Relaxed structures from a DFT study of SiFCH3 adsorbed on Ni/Si-terminated NiSi(010) (axes b < a < c)

They can include metastable forms and reference structures, such as a clean host or a free molecule. Learned potentials proposed many of the starting structures, and made any amorphous part.

A slab (CFH3Ni40Si41), relaxed in rev-vdW-DF2 with the first 32 atoms held:
86
Lattice="11.2008 0 0 -5.6004 10.3126 0 0 0 22.5" pbc="T T F"
Ni 1.742 0.04 6
Ni 7.342 0.04 6
Si -0.473 0.931 6
Si 5.128 0.931 6
Ni 1.058 2.618 6
Ni 6.659 2.618 6
Si 3.273 3.509 6
Si 8.873 3.509 6
Ni 1.742 5.196 6
Ni 7.343 5.196 6
Si -0.473 6.087 6
Si 5.128 6.087 6
Ni 1.058 7.774 6
Ni 6.659 7.774 6
Si -2.328 8.666 6
Si 3.273 8.666 6
Si 2.328 1.647 7.682
Si 7.928 1.647 7.682
Ni -1.058 2.538 7.682
Ni 4.542 2.538 7.682
Si 0.473 4.225 7.682
Si 6.073 4.225 7.682
Ni -1.742 5.117 7.682
Ni 3.858 5.117 7.682
Si -3.273 6.803 7.682
Si 2.328 6.803 7.682
Ni -1.058 7.695 7.682
Ni 4.542 7.695 7.682
Si 0.473 9.382 7.682
Si 6.073 9.382 7.682
Ni -1.742 10.273 7.682
Ni 3.858 10.273 7.682
Ni 1.762 0.043 9.342
Si 5.139 0.926 9.35
Si 3.244 3.504 9.34
Ni 7.356 5.203 9.349
Si 5.167 6.1 9.318
Si 3.254 8.685 9.325
Ni 7.34 0.052 9.355
Si -0.458 0.953 9.351
Ni 1.05 2.638 9.379
Ni 6.668 2.624 9.378
Si 8.876 3.51 9.359
Ni 1.724 5.206 9.377
Si -0.483 6.1 9.36
Ni 1.041 7.786 9.356
Ni 6.677 7.794 9.35
Si -2.308 8.655 9.376
Ni 3.875 5.13 10.941
Si 2.346 1.62 11.036
Ni 4.527 2.522 11.001
Si 6.03 4.232 11.003
Ni -1.746 5.117 11.025
Si 2.368 6.837 10.998
Ni 4.538 7.718 10.955
Si 0.464 9.352 11.044
Si 6.077 9.39 11.015
Ni -1.719 10.258 11.039
Ni 3.889 10.278 11.004
Si 7.961 1.642 11.051
Ni -1.085 2.553 11.069
Si 0.425 4.254 11.078
Si -3.273 6.792 11.052
Ni -1.083 7.673 11.118
Ni 6.645 2.667 12.522
Ni 1.823 5.261 12.504
Ni 7.368 0.048 12.557
Ni 1.733 0.066 12.588
Si -0.384 0.912 12.645
Si 5.237 0.904 12.65
Ni 1.081 2.652 12.551
Si 3.212 3.496 12.62
Ni 7.241 5.24 12.551
Si 5.105 6.096 12.645
Ni 1.124 7.806 12.578
Ni 6.611 7.81 12.558
Si 8.773 3.523 12.738
Si -2.444 8.64 12.699
Si 3.265 8.629 12.68
Si -0.344 6.056 12.76
Si -1.365 4.743 14.46
H -3.296 6.185 15.093
F -0.268 3.974 15.38
C -2.543 5.595 15.641
H 8.135 4.85 16.259
H -1.983 6.274 16.303

A slab (CFH3Ni40Si41), relaxed in rev-vdW-DF2 with the first 32 atoms held:
86
Lattice="11.2008 0 0 -5.6004 10.3126 0 0 0 22.5" pbc="T T F"
Ni 1.742 0.04 6
Ni 7.342 0.04 6
Si -0.473 0.931 6
Si 5.128 0.931 6
Ni 1.058 2.618 6
Ni 6.659 2.618 6
Si 3.273 3.509 6
Si 8.873 3.509 6
Ni 1.742 5.196 6
Ni 7.343 5.196 6
Si -0.473 6.087 6
Si 5.128 6.087 6
Ni 1.058 7.774 6
Ni 6.659 7.774 6
Si -2.328 8.666 6
Si 3.273 8.666 6
Si 2.328 1.647 7.682
Si 7.928 1.647 7.682
Ni -1.058 2.538 7.682
Ni 4.542 2.538 7.682
Si 0.473 4.225 7.682
Si 6.073 4.225 7.682
Ni -1.742 5.117 7.682
Ni 3.858 5.117 7.682
Si -3.273 6.803 7.682
Si 2.328 6.803 7.682
Ni -1.058 7.695 7.682
Ni 4.542 7.695 7.682
Si 0.473 9.382 7.682
Si 6.073 9.382 7.682
Ni -1.742 10.273 7.682
Ni 3.858 10.273 7.682
Ni 7.356 0.047 9.348
Si 5.167 0.944 9.318
Si 3.254 3.529 9.325
Ni 7.362 5.2 9.342
Si -0.461 6.082 9.35
Si -2.356 8.661 9.34
Ni 1.724 0.05 9.378
Si -0.483 0.944 9.36
Ni 1.041 2.63 9.356
Ni 6.677 2.638 9.35
Si 8.893 3.498 9.376
Ni 1.74 5.208 9.355
Si 5.142 6.109 9.351
Ni 1.067 7.78 9.378
Ni 6.65 7.795 9.379
Si 3.275 8.666 9.358
Ni -1.725 10.286 10.942
Si 2.368 1.681 10.998
Ni 4.538 2.562 10.954
Si 0.464 4.196 11.044
Si 6.077 4.234 11.015
Ni -1.719 5.101 11.039
Ni 3.888 5.121 11.005
Si -3.255 6.776 11.036
Ni -1.073 7.678 11.001
Si 0.429 9.388 11.003
Ni 3.854 10.274 11.024
Si 7.928 1.636 11.052
Ni -1.083 2.516 11.117
Si 2.36 6.798 11.051
Ni 4.515 7.708 11.069
Si 6.025 9.41 11.078
Ni 1.822 0.105 12.503
Ni 1.045 7.823 12.522
Ni 7.241 0.084 12.551
Si 5.106 0.941 12.645
Ni 1.124 2.649 12.578
Ni 6.612 2.654 12.558
Ni 1.767 5.204 12.557
Ni 7.333 5.221 12.588
Si -0.363 6.06 12.649
Si 5.217 6.068 12.645
Ni 6.681 7.809 12.55
Si -2.389 8.652 12.619
Si 3.265 3.472 12.68
Si 8.758 3.484 12.7
Si 3.172 8.679 12.737
Si -0.345 0.9 12.76
Si 4.231 9.901 14.459
H 7.895 1.024 15.087
F 5.329 9.134 15.381
C 8.653 0.444 15.637
H 9.211 1.133 16.29
H 2.536 10.015 16.265

A slab (CFH3Ni40Si41), relaxed in rev-vdW-DF2 with the first 32 atoms held:
86
Lattice="11.2008 0 0 -5.6004 10.3126 0 0 0 22.5" pbc="T T F"
Ni 1.742 0.04 6
Ni 7.342 0.04 6
Si -0.473 0.931 6
Si 5.128 0.931 6
Ni 1.058 2.618 6
Ni 6.659 2.618 6
Si 3.273 3.509 6
Si 8.873 3.509 6
Ni 1.742 5.196 6
Ni 7.343 5.196 6
Si -0.473 6.087 6
Si 5.128 6.087 6
Ni 1.058 7.774 6
Ni 6.659 7.774 6
Si -2.328 8.666 6
Si 3.273 8.666 6
Si 2.328 1.647 7.682
Si 7.928 1.647 7.682
Ni -1.058 2.538 7.682
Ni 4.542 2.538 7.682
Si 0.473 4.225 7.682
Si 6.073 4.225 7.682
Ni -1.742 5.117 7.682
Ni 3.858 5.117 7.682
Si -3.273 6.803 7.682
Si 2.328 6.803 7.682
Ni -1.058 7.695 7.682
Ni 4.542 7.695 7.682
Si 0.473 9.382 7.682
Si 6.073 9.382 7.682
Ni -1.742 10.273 7.682
Ni 3.858 10.273 7.682
Ni 1.763 0.043 9.341
Si -0.458 0.953 9.349
Si 3.247 3.504 9.342
Ni 7.356 5.203 9.344
Si 5.169 6.097 9.318
Si 3.253 8.686 9.322
Ni 7.339 0.052 9.354
Si 5.138 0.927 9.351
Ni 1.051 2.639 9.381
Ni 6.667 2.626 9.38
Si 8.873 3.507 9.356
Ni 1.725 5.206 9.379
Si -0.481 6.103 9.357
Ni 1.041 7.787 9.356
Ni 6.678 7.793 9.353
Si -2.307 8.653 9.378
Ni 3.878 5.129 10.943
Ni 4.54 7.719 10.945
Si 2.351 1.617 11.033
Ni 4.531 2.523 11.007
Si 6.036 4.236 11.011
Ni -1.748 5.117 11.014
Si 2.372 6.839 10.997
Si 0.466 9.349 11.046
Si 6.074 9.396 11.012
Ni -1.717 10.255 11.042
Ni 3.888 10.279 11.001
Si 7.958 1.64 11.05
Ni -1.089 2.554 11.068
Si 0.42 4.257 11.076
Si -3.28 6.784 11.058
Ni -1.086 7.671 11.124
Ni 1.073 2.649 12.538
Ni 6.646 2.666 12.526
Ni 1.823 5.26 12.499
Ni 7.374 0.044 12.558
Ni 1.729 0.068 12.587
Si -0.39 0.911 12.65
Si 5.243 0.9 12.649
Si 3.204 3.491 12.62
Ni 7.228 5.246 12.574
Ni 1.134 7.808 12.58
Ni 6.602 7.816 12.555
Si 8.768 3.523 12.729
Si 5.088 6.108 12.652
Si -2.454 8.639 12.696
Si 3.278 8.625 12.684
Si -0.337 6.065 12.753
Si -1.389 4.774 14.451
F -2.58 5.62 15.184
H 0.494 3.471 15.408
C -0.34 4.057 15.822
H 0.073 4.869 16.441
H -0.951 3.401 16.461

A slab (CFH3Ni40Si41), relaxed in rev-vdW-DF2 with the first 32 atoms held:
86
Lattice="11.2008 0 0 -5.6004 10.3126 0 0 0 22.5" pbc="T T F"
Ni 1.742 0.04 6
Ni 7.342 0.04 6
Si -0.473 0.931 6
Si 5.128 0.931 6
Ni 1.058 2.618 6
Ni 6.659 2.618 6
Si 3.273 3.509 6
Si 8.873 3.509 6
Ni 1.742 5.196 6
Ni 7.343 5.196 6
Si -0.473 6.087 6
Si 5.128 6.087 6
Ni 1.058 7.774 6
Ni 6.659 7.774 6
Si -2.328 8.666 6
Si 3.273 8.666 6
Si 2.328 1.647 7.682
Si 7.928 1.647 7.682
Ni -1.058 2.538 7.682
Ni 4.542 2.538 7.682
Si 0.473 4.225 7.682
Si 6.073 4.225 7.682
Ni -1.742 5.117 7.682
Ni 3.858 5.117 7.682
Si -3.273 6.803 7.682
Si 2.328 6.803 7.682
Ni -1.058 7.695 7.682
Ni 4.542 7.695 7.682
Si 0.473 9.382 7.682
Si 6.073 9.382 7.682
Ni -1.742 10.273 7.682
Ni 3.858 10.273 7.682
Si -0.451 0.952 9.324
Ni 6.641 2.625 9.342
Si 8.859 3.528 9.348
Si 5.156 6.086 9.341
Ni 1.048 7.786 9.342
Si 3.237 8.674 9.322
Ni 1.761 0.048 9.358
Ni 7.327 0.055 9.354
Si 5.111 0.92 9.377
Ni 1.063 2.633 9.354
Si 3.266 3.503 9.353
Ni 1.737 5.199 9.381
Ni 7.352 5.214 9.381
Si -0.468 6.088 9.353
Ni 6.678 7.789 9.379
Si -2.317 8.68 9.357
Ni 3.858 10.299 10.95
Si 2.333 1.618 11.048
Si 7.925 1.661 11.014
Ni -1.089 2.541 11.002
Ni 4.517 2.518 11.047
Si 0.439 4.216 11.048
Si 6.05 4.195 11.031
Ni 3.87 5.105 11.004
Si 2.361 6.814 11.012
Ni -1.05 7.694 11.013
Ni 4.52 7.703 10.954
Si 6.026 9.415 10.997
Ni -1.714 5.134 11.059
Si -3.221 6.838 11.078
Si 0.478 9.363 11.057
Ni -1.714 10.253 11.121
Ni 1.75 5.239 12.521
Ni 7.33 5.226 12.539
Ni 6.579 7.841 12.504
Ni 1.665 0.073 12.576
Ni 7.396 0.08 12.558
Ni 1.025 2.626 12.558
Ni 6.672 2.65 12.586
Si 5.2 6.067 12.613
Ni 1.167 7.824 12.576
Si -0.476 0.893 12.681
Si 5.253 0.908 12.691
Si 3.156 3.479 12.656
Si 8.792 3.488 12.651
Si -0.373 6.097 12.724
Si 3.305 8.685 12.657
Si -2.463 8.648 12.755
Si -1.414 7.35 14.447
F -0.217 8.187 15.184
H 7.904 6.045 15.403
C -2.459 6.625 15.817
H -1.846 5.963 16.446
H -2.865 7.434 16.444

A slab (CFH3Ni40Si41), relaxed in rev-vdW-DF2 with the first 32 atoms held:
86
Lattice="11.2008 0 0 -5.6004 10.3126 0 0 0 22.5" pbc="T T F"
Ni 1.742 0.04 6
Ni 7.342 0.04 6
Si -0.473 0.931 6
Si 5.128 0.931 6
Ni 1.058 2.618 6
Ni 6.659 2.618 6
Si 3.273 3.509 6
Si 8.873 3.509 6
Ni 1.742 5.196 6
Ni 7.343 5.196 6
Si -0.473 6.087 6
Si 5.128 6.087 6
Ni 1.058 7.774 6
Ni 6.659 7.774 6
Si -2.328 8.666 6
Si 3.273 8.666 6
Si 2.328 1.647 7.682
Si 7.928 1.647 7.682
Ni -1.058 2.538 7.682
Ni 4.542 2.538 7.682
Si 0.473 4.225 7.682
Si 6.073 4.225 7.682
Ni -1.742 5.117 7.682
Ni 3.858 5.117 7.682
Si -3.273 6.803 7.682
Si 2.328 6.803 7.682
Ni -1.058 7.695 7.682
Ni 4.542 7.695 7.682
Si 0.473 9.382 7.682
Si 6.073 9.382 7.682
Ni -1.742 10.273 7.682
Ni 3.858 10.273 7.682
Si -0.457 0.919 9.349
Ni 6.646 2.621 9.323
Si 3.257 3.523 9.349
Si 8.856 3.53 9.332
Si 5.138 6.081 9.346
Si 3.258 8.672 9.337
Ni 1.74 0.045 9.363
Ni 7.336 0.045 9.361
Si 5.112 0.933 9.357
Ni 1.055 2.63 9.353
Ni 1.753 5.218 9.372
Ni 7.344 5.215 9.367
Si -0.462 6.106 9.359
Ni 1.069 7.791 9.4
Ni 6.657 7.785 9.351
Si -2.337 8.677 9.35
Si 7.943 1.65 11.005
Ni -1.069 2.547 10.964
Ni 4.502 2.536 11.013
Si 0.466 4.223 11.031
Si 6.087 4.152 11.008
Ni -1.712 5.131 11.03
Ni -1.088 7.717 11.038
Ni 4.532 7.686 10.978
Si 0.428 9.418 11.04
Si 6.06 9.355 11.049
Ni 3.868 10.262 11.027
Si 2.3 1.629 11.06
Ni 3.886 5.12 11.064
Si -3.273 6.822 11.061
Si 2.385 6.829 11.091
Ni -1.758 10.284 11.059
Ni 7.406 5.159 12.524
Ni 1.068 7.867 12.54
Ni 1.667 0.069 12.617
Ni 7.301 0.127 12.562
Ni 6.686 2.63 12.579
Ni 1.024 2.653 12.586
Ni 1.742 5.228 12.572
Si 5.338 5.982 12.565
Si -0.358 6.106 12.629
Si 5.162 0.949 12.704
Si -0.473 0.956 12.651
Si 8.85 3.423 12.678
Si 3.172 3.466 12.668
Ni 6.592 7.803 12.712
Si -2.47 8.647 12.662
Si 3.213 8.757 12.762
Si 4.934 8.176 14.306
F 4.355 6.806 15.039
H -5.488 10.239 15.496
C 5.35 9.247 15.794
H 6.135 8.743 16.38
H 4.454 9.354 16.426
